Relaxed structures: F-43m GaN(110) on Pbcn CaB2O4(101)

4 cells of GaN(110) on 1 of CaB2O4(101), with [001] along [010]; the film is strained by +3.2% and −4.9% in the plane and +1.7% along its normal. The learned potential PET-MAD placed the film on the substrate, for up to three pairs of terminations. DFT then relaxed up to 6 Å on each side of the interface, with the rest of the substrate held and the rest of the film rigid, and the same atoms of each slab alone.

The strained slab of F-43m GaN(110) alone (48 Ga and 48 N atoms), relaxed in r2SCAN+rVV10:
96
Lattice="4.2764 0 0 0 13.1272 0 0 0 32" pbc="T T F"
N 1.926 0.662 7.1
N 1.926 3.944 7.1
N 1.926 7.226 7.1
N 1.926 10.507 7.1
Ga 2.765 2.303 7.308
Ga 2.765 5.585 7.308
Ga 2.765 8.866 7.308
Ga 2.765 12.148 7.308
Ga 0.828 0.662 8.701
N 4.069 2.303 8.733
Ga 0.828 3.944 8.701
N 4.069 5.585 8.733
Ga 0.828 7.226 8.701
N 4.069 8.867 8.733
Ga 0.828 10.508 8.701
N 4.069 12.149 8.733
N 1.916 0.663 10.348
N 1.916 3.945 10.348
N 1.916 7.226 10.348
N 1.916 10.508 10.348
Ga 2.974 2.304 10.364
Ga 2.974 5.585 10.364
Ga 2.974 8.867 10.364
Ga 2.974 12.149 10.364
Ga 0.842 0.663 11.959
N 4.062 2.304 11.964
Ga 0.842 3.945 11.959
N 4.062 5.586 11.964
Ga 0.842 7.227 11.959
N 4.062 8.867 11.964
Ga 0.842 10.508 11.959
N 4.062 12.149 11.964
N 1.921 0.664 13.572
Ga 2.979 2.304 13.573
N 1.921 3.945 13.572
Ga 2.979 5.586 13.573
N 1.921 7.227 13.572
Ga 2.979 8.868 13.573
N 1.921 10.509 13.572
Ga 2.979 12.149 13.573
Ga 0.841 0.663 15.189
N 4.059 2.304 15.189
Ga 0.841 3.945 15.189
N 4.059 5.586 15.189
Ga 0.841 7.227 15.189
N 4.059 8.868 15.189
Ga 0.841 10.509 15.189
N 4.059 12.15 15.189
N 1.921 0.664 16.805
Ga 2.979 2.304 16.806
N 1.921 3.945 16.805
Ga 2.979 5.586 16.806
N 1.921 7.227 16.805
Ga 2.979 8.868 16.806
N 1.921 10.509 16.805
Ga 2.979 12.149 16.806
Ga 0.841 0.663 18.422
N 4.059 2.304 18.422
Ga 0.841 3.945 18.422
N 4.059 5.586 18.422
Ga 0.841 7.227 18.422
N 4.059 8.868 18.422
Ga 0.841 10.509 18.422
N 4.059 12.15 18.422
N 1.921 0.664 20.038
Ga 2.979 2.304 20.039
N 1.921 3.945 20.038
Ga 2.979 5.586 20.039
N 1.921 7.227 20.038
Ga 2.979 8.868 20.039
N 1.921 10.509 20.038
Ga 2.979 12.149 20.039
Ga 0.832 0.664 21.634
Ga 0.832 3.945 21.634
Ga 0.832 7.227 21.634
Ga 0.832 10.509 21.634
N 4.051 2.304 21.656
N 4.051 5.586 21.656
N 4.051 8.868 21.656
N 4.051 12.15 21.656
N 1.928 0.663 23.266
Ga 2.964 2.305 23.3
N 1.928 3.945 23.266
Ga 2.964 5.586 23.3
N 1.928 7.227 23.266
Ga 2.964 8.868 23.3
N 1.928 10.509 23.266
Ga 2.964 12.15 23.3
Ga 0.625 0.663 24.687
Ga 0.625 3.945 24.687
Ga 0.625 7.227 24.687
Ga 0.625 10.509 24.687
N 4.069 2.304 24.897
N 4.069 5.586 24.897
N 4.069 8.868 24.897
N 4.069 12.15 24.897
